Relaxed crystal structures

Mg31NbC48 (Cm), relaxed in r2SCAN:
{"group": "Cm", "cell": {"a": 10.042, "b": 18.742, "c": 9.603, "beta": 106.15}, "sites": [["Mg", "2a", 0, 0, 0], ["Mg", "2a", 0.0382, 0, 0.6868], ["Mg", "2a", 0.2454, 0, 0.4912], ["Mg", "2a", 0.4926, 0, 0.9963], ["Mg", "2a", 0.5397, 0, 0.6903], ["Mg", "2a", 0.7467, 0, 0.4955], ["Mg", "2a", 0.7888, 0, 0.1894], ["Mg", "4b", 0.0402, 0.2493, 0.6891], ["Mg", "4b", 0.1216, 0.374, 0.2477], ["Mg", "4b", 0.1248, 0.1236, 0.247], ["Mg", "4b", 0.1644, 0.1243, 0.9385], ["Mg", "4b", 0.1657, 0.3747, 0.9387], ["Mg", "4b", 0.2462, 0.2505, 0.497], ["Mg", "4b", 0.2903, 0.2499, 0.1893], ["Mg", "4b", 0.3714, 0.1255, 0.7459], ["Mg", "4b", 0.371, 0.3756, 0.7474], ["Mg", "4b", 0.4149, 0.3759, 0.4375], ["Mg", "4b", 0.4157, 0.1266, 0.4424], ["Mg", "4b", 0.4968, 0.2514, 0.9974], ["Nb", "2a", 0.3178, 0, 0.2022], ["C", "2a", 0.0203, 0, 0.3389], ["C", "2a", 0.0965, 0, 0.2465], ["C", "2a", 0.196, 0, 0.9415], ["C", "2a", 0.2668, 0, 0.8433], ["C", "2a", 0.339, 0, 0.7482], ["C", "2a", 0.4461, 0, 0.4454], ["C", "2a", 0.5201, 0, 0.3474], ["C", "2a", 0.5815, 0, 0.2397], ["C", "2a", 0.6961, 0, 0.9402], ["C", "2a", 0.7673, 0, 0.843], ["C", "2a", 0.837, 0, 0.7444], ["C", "2a", 0.9457, 0, 0.4353], ["C", "4b", 0.0184, 0.2493, 0.3431], ["C", "4b", 0.0717, 0.1247, 0.6904], ["C", "4b", 0.0729, 0.3746, 0.6903], ["C", "4b", 0.0893, 0.2492, 0.2459], ["C", "4b", 0.1431, 0.1251, 0.5937], ["C", "4b", 0.1433, 0.3748, 0.5926], ["C", "4b", 0.1981, 0.2491, 0.9409], ["C", "4b", 0.2131, 0.375, 0.4944], ["C", "4b", 0.2149, 0.1252, 0.4972], ["C", "4b", 0.2684, 0.2498, 0.8431], ["C", "4b", 0.3203, 0.3744, 0.189], ["C", "4b", 0.3267, 0.1248, 0.1921], ["C", "4b", 0.339, 0.2503, 0.7456], ["C", "4b", 0.3932, 0.3752, 0.0937], ["C", "4b", 0.3958, 0.1246, 0.0913], ["C", "4b", 0.4474, 0.2505, 0.4404], ["C", "4b", 0.4638, 0.1275, 0.9927], ["C", "4b", 0.4648, 0.3755, 0.9968]]}

Mg31WC48 (Cm), relaxed in r2SCAN:
{"group": "Cm", "cell": {"a": 9.988, "b": 18.739, "c": 9.619, "beta": 106.07}, "sites": [["Mg", "2a", 0, 0, 0], ["Mg", "2a", 0.0387, 0, 0.6852], ["Mg", "2a", 0.2449, 0, 0.4929], ["Mg", "2a", 0.4896, 0, 0.997], ["Mg", "2a", 0.5386, 0, 0.6915], ["Mg", "2a", 0.7442, 0, 0.4951], ["Mg", "2a", 0.7864, 0, 0.1894], ["Mg", "4b", 0.0409, 0.2492, 0.6891], ["Mg", "4b", 0.1194, 0.3739, 0.2476], ["Mg", "4b", 0.1256, 0.1241, 0.2473], ["Mg", "4b", 0.166, 0.3747, 0.9391], ["Mg", "4b", 0.1665, 0.1237, 0.9401], ["Mg", "4b", 0.2464, 0.2505, 0.4973], ["Mg", "4b", 0.2914, 0.2499, 0.1899], ["Mg", "4b", 0.3706, 0.1258, 0.7457], ["Mg", "4b", 0.3712, 0.3758, 0.7482], ["Mg", "4b", 0.4148, 0.3761, 0.437], ["Mg", "4b", 0.4165, 0.125, 0.4414], ["Mg", "4b", 0.4969, 0.2518, 0.9976], ["W", "2a", 0.3071, 0, 0.2019], ["C", "2a", 0.0221, 0, 0.3372], ["C", "2a", 0.1014, 0, 0.2473], ["C", "2a", 0.2025, 0, 0.9501], ["C", "2a", 0.2667, 0, 0.8464], ["C", "2a", 0.3356, 0, 0.7476], ["C", "2a", 0.4467, 0, 0.4481], ["C", "2a", 0.5117, 0, 0.3432], ["C", "2a", 0.5744, 0, 0.2366], ["C", "2a", 0.6951, 0, 0.9401], ["C", "2a", 0.767, 0, 0.8432], ["C", "2a", 0.8376, 0, 0.7451], ["C", "2a", 0.9452, 0, 0.4324], ["C", "4b", 0.0187, 0.249, 0.3435], ["C", "4b", 0.0728, 0.1243, 0.6915], ["C", "4b", 0.074, 0.3744, 0.6918], ["C", "4b", 0.0892, 0.2489, 0.2454], ["C", "4b", 0.1431, 0.1251, 0.5935], ["C", "4b", 0.1436, 0.3748, 0.5933], ["C", "4b", 0.1994, 0.249, 0.9424], ["C", "4b", 0.2123, 0.3754, 0.4937], ["C", "4b", 0.2142, 0.1253, 0.4962], ["C", "4b", 0.2688, 0.2499, 0.8436], ["C", "4b", 0.3199, 0.3748, 0.1895], ["C", "4b", 0.3295, 0.1226, 0.1937], ["C", "4b", 0.3386, 0.2506, 0.7453], ["C", "4b", 0.3935, 0.3758, 0.0946], ["C", "4b", 0.3959, 0.1255, 0.0907], ["C", "4b", 0.4482, 0.2506, 0.4412], ["C", "4b", 0.4631, 0.1277, 0.9915], ["C", "4b", 0.4653, 0.376, 0.9975]]}

Mg31NbC48 (Cm), relaxed in r2SCANh:
{"group": "Cm", "cell": {"a": 10.024, "b": 18.719, "c": 9.591, "beta": 106.13}, "sites": [["Mg", "2a", 0, 0, 0], ["Mg", "2a", 0.0382, 0, 0.6869], ["Mg", "2a", 0.2455, 0, 0.4912], ["Mg", "2a", 0.4925, 0, 0.9963], ["Mg", "2a", 0.5395, 0, 0.6902], ["Mg", "2a", 0.7467, 0, 0.4957], ["Mg", "2a", 0.7887, 0, 0.189], ["Mg", "4b", 0.0402, 0.2493, 0.6889], ["Mg", "4b", 0.1215, 0.3741, 0.2477], ["Mg", "4b", 0.1248, 0.1235, 0.2469], ["Mg", "4b", 0.1644, 0.1242, 0.9383], ["Mg", "4b", 0.1656, 0.3747, 0.9384], ["Mg", "4b", 0.2461, 0.2505, 0.497], ["Mg", "4b", 0.2902, 0.2499, 0.189], ["Mg", "4b", 0.3713, 0.1255, 0.7459], ["Mg", "4b", 0.371, 0.3756, 0.7474], ["Mg", "4b", 0.4149, 0.3759, 0.4374], ["Mg", "4b", 0.4157, 0.1267, 0.4422], ["Mg", "4b", 0.4968, 0.2514, 0.9973], ["Nb", "2a", 0.3185, 0, 0.2025], ["C", "2a", 0.0199, 0, 0.3392], ["C", "2a", 0.0953, 0, 0.2464], ["C", "2a", 0.1957, 0, 0.941], ["C", "2a", 0.2668, 0, 0.8433], ["C", "2a", 0.3391, 0, 0.7485], ["C", "2a", 0.4462, 0, 0.4451], ["C", "2a", 0.5202, 0, 0.3474], ["C", "2a", 0.5815, 0, 0.2398], ["C", "2a", 0.6961, 0, 0.9399], ["C", "2a", 0.7672, 0, 0.8429], ["C", "2a", 0.837, 0, 0.7446], ["C", "2a", 0.9454, 0, 0.4354], ["C", "4b", 0.0183, 0.2493, 0.3429], ["C", "4b", 0.0718, 0.1247, 0.6901], ["C", "4b", 0.0729, 0.3746, 0.69], ["C", "4b", 0.0892, 0.2492, 0.246], ["C", "4b", 0.1431, 0.125, 0.5935], ["C", "4b", 0.1432, 0.3748, 0.5925], ["C", "4b", 0.198, 0.2491, 0.9405], ["C", "4b", 0.213, 0.375, 0.4944], ["C", "4b", 0.2149, 0.1252, 0.4972], ["C", "4b", 0.2683, 0.2498, 0.843], ["C", "4b", 0.3203, 0.3744, 0.1887], ["C", "4b", 0.3268, 0.1249, 0.1916], ["C", "4b", 0.3389, 0.2503, 0.7456], ["C", "4b", 0.3931, 0.3751, 0.0935], ["C", "4b", 0.3958, 0.1249, 0.091], ["C", "4b", 0.4474, 0.2505, 0.4401], ["C", "4b", 0.4638, 0.1276, 0.9927], ["C", "4b", 0.4647, 0.3755, 0.9969]]}

Mg31ReC48 (Cm), relaxed in r2SCAN:
{"group": "Cm", "cell": {"a": 10.007, "b": 18.717, "c": 9.597, "beta": 106.16}, "sites": [["Mg", "2a", 0, 0, 0], ["Mg", "2a", 0.0382, 0, 0.6841], ["Mg", "2a", 0.2431, 0, 0.493], ["Mg", "2a", 0.4895, 0, 0.9984], ["Mg", "2a", 0.5363, 0, 0.6911], ["Mg", "2a", 0.7457, 0, 0.4948], ["Mg", "2a", 0.7864, 0, 0.1895], ["Mg", "4b", 0.0398, 0.2492, 0.6894], ["Mg", "4b", 0.1193, 0.3738, 0.2483], ["Mg", "4b", 0.1266, 0.1222, 0.2467], ["Mg", "4b", 0.1649, 0.3747, 0.9393], ["Mg", "4b", 0.1667, 0.1241, 0.9417], ["Mg", "4b", 0.2454, 0.2508, 0.4973], ["Mg", "4b", 0.2899, 0.2495, 0.1905], ["Mg", "4b", 0.3691, 0.1261, 0.7461], ["Mg", "4b", 0.3713, 0.3759, 0.7485], ["Mg", "4b", 0.4143, 0.3767, 0.4366], ["Mg", "4b", 0.4149, 0.1257, 0.4412], ["Mg", "4b", 0.4962, 0.252, 0.9983], ["Re", "2a", 0.3054, 0, 0.2016], ["C", "2a", 0.0225, 0, 0.3366], ["C", "2a", 0.1002, 0, 0.2465], ["C", "2a", 0.205, 0, 0.9559], ["C", "2a", 0.267, 0, 0.85], ["C", "2a", 0.3335, 0, 0.7491], ["C", "2a", 0.441, 0, 0.4433], ["C", "2a", 0.5071, 0, 0.3393], ["C", "2a", 0.5763, 0, 0.2384], ["C", "2a", 0.6937, 0, 0.9395], ["C", "2a", 0.7664, 0, 0.8433], ["C", "2a", 0.838, 0, 0.746], ["C", "2a", 0.9437, 0, 0.4315], ["C", "4b", 0.0177, 0.2488, 0.3438], ["C", "4b", 0.0714, 0.3751, 0.6909], ["C", "4b", 0.0731, 0.1241, 0.6931], ["C", "4b", 0.0885, 0.2488, 0.2463], ["C", "4b", 0.1424, 0.1248, 0.5941], ["C", "4b", 0.1422, 0.3754, 0.5933], ["C", "4b", 0.1981, 0.2493, 0.9423], ["C", "4b", 0.2117, 0.3758, 0.4946], ["C", "4b", 0.2133, 0.125, 0.4967], ["C", "4b", 0.2678, 0.2503, 0.8438], ["C", "4b", 0.3179, 0.3748, 0.1885], ["C", "4b", 0.328, 0.1224, 0.1934], ["C", "4b", 0.338, 0.251, 0.7456], ["C", "4b", 0.3929, 0.3759, 0.095], ["C", "4b", 0.3964, 0.1254, 0.0919], ["C", "4b", 0.4468, 0.2508, 0.4414], ["C", "4b", 0.4622, 0.1277, 0.9916], ["C", "4b", 0.4656, 0.3762, 0.9986]]}

Mg31AuC48 (Cm), relaxed in r2SCAN:
{"group": "Cm", "cell": {"a": 10.194, "b": 18.656, "c": 9.555, "beta": 106}, "sites": [["Mg", "2a", 0, 0, 0], ["Mg", "2a", 0.0424, 0, 0.6963], ["Mg", "2a", 0.2373, 0, 0.5022], ["Mg", "2a", 0.2875, 0, 0.1911], ["Mg", "2a", 0.4928, 0, 0.9991], ["Mg", "2a", 0.5359, 0, 0.6799], ["Mg", "2a", 0.7865, 0, 0.1992], ["Mg", "4b", 0.0373, 0.2495, 0.6927], ["Mg", "4b", 0.1203, 0.376, 0.2532], ["Mg", "4b", 0.1209, 0.1252, 0.2501], ["Mg", "4b", 0.1611, 0.3753, 0.9431], ["Mg", "4b", 0.164, 0.1259, 0.944], ["Mg", "4b", 0.2471, 0.2504, 0.5013], ["Mg", "4b", 0.2875, 0.2514, 0.1938], ["Mg", "4b", 0.3692, 0.1247, 0.7511], ["Mg", "4b", 0.3738, 0.3751, 0.7526], ["Mg", "4b", 0.4084, 0.1248, 0.4412], ["Mg", "4b", 0.4155, 0.3769, 0.4453], ["Mg", "4b", 0.496, 0.2492, 0.0019], ["Au", "2a", 0.7632, 0, 0.5028], ["C", "2a", 0.0246, 0, 0.3413], ["C", "2a", 0.0893, 0, 0.2393], ["C", "2a", 0.1982, 0, 0.9433], ["C", "2a", 0.2688, 0, 0.8459], ["C", "2a", 0.3397, 0, 0.7491], ["C", "2a", 0.4281, 0, 0.4352], ["C", "2a", 0.5103, 0, 0.3498], ["C", "2a", 0.5808, 0, 0.2512], ["C", "2a", 0.6887, 0, 0.938], ["C", "2a", 0.7671, 0, 0.8486], ["C", "2a", 0.8513, 0, 0.7646], ["C", "2a", 0.9763, 0, 0.4553], ["C", "4b", 0.0171, 0.2504, 0.3479], ["C", "4b", 0.0663, 0.3752, 0.6917], ["C", "4b", 0.0717, 0.1263, 0.6952], ["C", "4b", 0.0899, 0.2511, 0.2526], ["C", "4b", 0.1406, 0.3763, 0.5987], ["C", "4b", 0.1424, 0.1269, 0.598], ["C", "4b", 0.1941, 0.2514, 0.9428], ["C", "4b", 0.2127, 0.1268, 0.5005], ["C", "4b", 0.2159, 0.3764, 0.5048], ["C", "4b", 0.2667, 0.2511, 0.8471], ["C", "4b", 0.3188, 0.127, 0.1918], ["C", "4b", 0.3191, 0.3776, 0.194], ["C", "4b", 0.339, 0.2507, 0.7515], ["C", "4b", 0.3914, 0.126, 0.0967], ["C", "4b", 0.3915, 0.3757, 0.0976], ["C", "4b", 0.4441, 0.2504, 0.443], ["C", "4b", 0.4634, 0.125, 0.0005], ["C", "4b", 0.4642, 0.3737, 0.0027]]}

Mg31ZrC48 (Cm), relaxed in r2SCAN:
{"group": "Cm", "cell": {"a": 10.041, "b": 18.782, "c": 9.624, "beta": 106.02}, "sites": [["Mg", "2a", 0, 0, 0], ["Mg", "2a", 0.0403, 0, 0.689], ["Mg", "2a", 0.2482, 0, 0.4933], ["Mg", "2a", 0.4974, 0, 0.9946], ["Mg", "2a", 0.5432, 0, 0.6906], ["Mg", "2a", 0.7498, 0, 0.4977], ["Mg", "2a", 0.7915, 0, 0.1906], ["Mg", "4b", 0.0428, 0.2494, 0.6893], ["Mg", "4b", 0.1237, 0.3742, 0.2481], ["Mg", "4b", 0.1248, 0.1253, 0.2479], ["Mg", "4b", 0.1649, 0.1242, 0.9368], ["Mg", "4b", 0.1686, 0.3744, 0.9387], ["Mg", "4b", 0.2488, 0.2502, 0.4976], ["Mg", "4b", 0.2931, 0.2505, 0.1891], ["Mg", "4b", 0.3725, 0.3753, 0.7472], ["Mg", "4b", 0.3745, 0.1253, 0.7463], ["Mg", "4b", 0.4174, 0.3751, 0.4387], ["Mg", "4b", 0.4189, 0.1263, 0.4439], ["Mg", "4b", 0.499, 0.2514, 0.997], ["Zr", "2a", 0.3238, 0, 0.201], ["C", "2a", 0.0216, 0, 0.3401], ["C", "2a", 0.0972, 0, 0.2463], ["C", "2a", 0.1914, 0, 0.9343], ["C", "2a", 0.2685, 0, 0.8424], ["C", "2a", 0.3441, 0, 0.7503], ["C", "2a", 0.4504, 0, 0.4493], ["C", "2a", 0.5295, 0, 0.3555], ["C", "2a", 0.5818, 0, 0.24], ["C", "2a", 0.7002, 0, 0.9419], ["C", "2a", 0.7696, 0, 0.8431], ["C", "2a", 0.8379, 0, 0.7437], ["C", "2a", 0.9501, 0, 0.4381], ["C", "4b", 0.0211, 0.2496, 0.3434], ["C", "4b", 0.073, 0.1251, 0.6897], ["C", "4b", 0.0767, 0.3742, 0.6911], ["C", "4b", 0.0918, 0.2494, 0.2458], ["C", "4b", 0.1453, 0.1254, 0.5939], ["C", "4b", 0.1466, 0.3742, 0.593], ["C", "4b", 0.2002, 0.249, 0.9409], ["C", "4b", 0.2162, 0.3744, 0.4947], ["C", "4b", 0.2173, 0.1254, 0.4976], ["C", "4b", 0.2707, 0.2496, 0.8431], ["C", "4b", 0.3239, 0.3744, 0.1907], ["C", "4b", 0.3293, 0.1262, 0.1921], ["C", "4b", 0.3414, 0.25, 0.7458], ["C", "4b", 0.3951, 0.3749, 0.0937], ["C", "4b", 0.397, 0.126, 0.0903], ["C", "4b", 0.4504, 0.2502, 0.4408], ["C", "4b", 0.4654, 0.3752, 0.9959], ["C", "4b", 0.4663, 0.128, 0.9929]]}

Mg31RuC48 (Cm), relaxed in r2SCAN:
{"group": "Cm", "cell": {"a": 9.988, "b": 18.704, "c": 9.608, "beta": 106.05}, "sites": [["Mg", "2a", 0, 0, 0], ["Mg", "2a", 0.0395, 0, 0.6867], ["Mg", "2a", 0.2446, 0, 0.4935], ["Mg", "2a", 0.4893, 0, 0.9982], ["Mg", "2a", 0.5378, 0, 0.6915], ["Mg", "2a", 0.7472, 0, 0.4973], ["Mg", "2a", 0.7869, 0, 0.188], ["Mg", "4b", 0.0403, 0.2494, 0.6882], ["Mg", "4b", 0.1184, 0.3737, 0.2468], ["Mg", "4b", 0.1263, 0.1221, 0.2455], ["Mg", "4b", 0.1654, 0.3749, 0.9386], ["Mg", "4b", 0.1667, 0.1236, 0.9405], ["Mg", "4b", 0.2457, 0.2503, 0.4962], ["Mg", "4b", 0.2903, 0.2495, 0.1893], ["Mg", "4b", 0.3699, 0.1257, 0.7455], ["Mg", "4b", 0.3711, 0.3755, 0.7476], ["Mg", "4b", 0.4152, 0.1246, 0.4384], ["Mg", "4b", 0.4148, 0.376, 0.4361], ["Mg", "4b", 0.4962, 0.2517, 0.9971], ["Ru", "2a", 0.3031, 0, 0.199], ["C", "2a", 0.0227, 0, 0.3382], ["C", "2a", 0.0961, 0, 0.2435], ["C", "2a", 0.2007, 0, 0.9504], ["C", "2a", 0.2668, 0, 0.8485], ["C", "2a", 0.336, 0, 0.7494], ["C", "2a", 0.4431, 0, 0.4431], ["C", "2a", 0.5083, 0, 0.3401], ["C", "2a", 0.5756, 0, 0.2385], ["C", "2a", 0.6948, 0, 0.94], ["C", "2a", 0.767, 0, 0.8434], ["C", "2a", 0.8378, 0, 0.7453], ["C", "2a", 0.9453, 0, 0.4328], ["C", "4b", 0.018, 0.249, 0.3427], ["C", "4b", 0.0731, 0.1242, 0.6914], ["C", "4b", 0.0728, 0.3752, 0.6906], ["C", "4b", 0.0885, 0.2489, 0.2448], ["C", "4b", 0.1428, 0.1246, 0.5928], ["C", "4b", 0.1428, 0.3754, 0.5923], ["C", "4b", 0.1984, 0.2494, 0.9413], ["C", "4b", 0.2122, 0.3758, 0.4933], ["C", "4b", 0.2135, 0.1246, 0.4951], ["C", "4b", 0.268, 0.2501, 0.8427], ["C", "4b", 0.3191, 0.3751, 0.1887], ["C", "4b", 0.3274, 0.1226, 0.1921], ["C", "4b", 0.338, 0.2506, 0.7441], ["C", "4b", 0.393, 0.3757, 0.0938], ["C", "4b", 0.3948, 0.1251, 0.0904], ["C", "4b", 0.4475, 0.2506, 0.4407], ["C", "4b", 0.4627, 0.127, 0.9914], ["C", "4b", 0.4647, 0.3757, 0.9967]]}

Mg31PtC48 (Cm), relaxed in r2SCAN:
{"group": "Cm", "cell": {"a": 10.28, "b": 18.605, "c": 9.481, "beta": 106.27}, "sites": [["Mg", "2a", 0, 0, 0], ["Mg", "2a", 0.037, 0, 0.6748], ["Mg", "2a", 0.2522, 0, 0.4818], ["Mg", "2a", 0.2988, 0, 0.1697], ["Mg", "2a", 0.4961, 0, 0.9797], ["Mg", "2a", 0.5394, 0, 0.6771], ["Mg", "2a", 0.7403, 0, 0.4599], ["Mg", "4b", 0.0387, 0.2487, 0.6705], ["Mg", "4b", 0.1212, 0.3802, 0.225], ["Mg", "4b", 0.1299, 0.1251, 0.2326], ["Mg", "4b", 0.1612, 0.3749, 0.9214], ["Mg", "4b", 0.166, 0.1243, 0.9211], ["Mg", "4b", 0.2486, 0.2516, 0.4786], ["Mg", "4b", 0.2878, 0.2512, 0.1719], ["Mg", "4b", 0.3735, 0.3755, 0.7297], ["Mg", "4b", 0.3735, 0.1255, 0.7289], ["Mg", "4b", 0.4126, 0.3761, 0.4183], ["Mg", "4b", 0.4157, 0.125, 0.4229], ["Mg", "4b", 0.4997, 0.2492, 0.9806], ["Pt", "2a", 0.7942, 0, 0.1646], ["C", "2a", 0.0189, 0, 0.3104], ["C", "2a", 0.1155, 0, 0.2427], ["C", "2a", 0.1938, 0, 0.9214], ["C", "2a", 0.2671, 0, 0.827], ["C", "2a", 0.3407, 0, 0.7324], ["C", "2a", 0.4479, 0, 0.4376], ["C", "2a", 0.5076, 0, 0.3313], ["C", "2a", 0.5575, 0, 0.2185], ["C", "2a", 0.6924, 0, 0.9261], ["C", "2a", 0.7706, 0, 0.8341], ["C", "2a", 0.8448, 0, 0.742], ["C", "2a", 0.9368, 0, 0.399], ["C", "4b", 0.0188, 0.2496, 0.3248], ["C", "4b", 0.068, 0.1229, 0.6681], ["C", "4b", 0.0727, 0.3738, 0.6716], ["C", "4b", 0.0936, 0.2508, 0.2319], ["C", "4b", 0.1433, 0.1246, 0.5749], ["C", "4b", 0.1444, 0.3759, 0.5758], ["C", "4b", 0.196, 0.2504, 0.9203], ["C", "4b", 0.2164, 0.3782, 0.4793], ["C", "4b", 0.2189, 0.1268, 0.4832], ["C", "4b", 0.269, 0.2508, 0.8254], ["C", "4b", 0.3171, 0.3806, 0.1636], ["C", "4b", 0.3223, 0.1272, 0.1714], ["C", "4b", 0.3425, 0.2515, 0.7308], ["C", "4b", 0.3933, 0.1275, 0.0749], ["C", "4b", 0.3959, 0.3769, 0.0726], ["C", "4b", 0.4442, 0.2515, 0.4185], ["C", "4b", 0.4652, 0.1266, 0.9788], ["C", "4b", 0.4728, 0.3741, 0.9834]]}
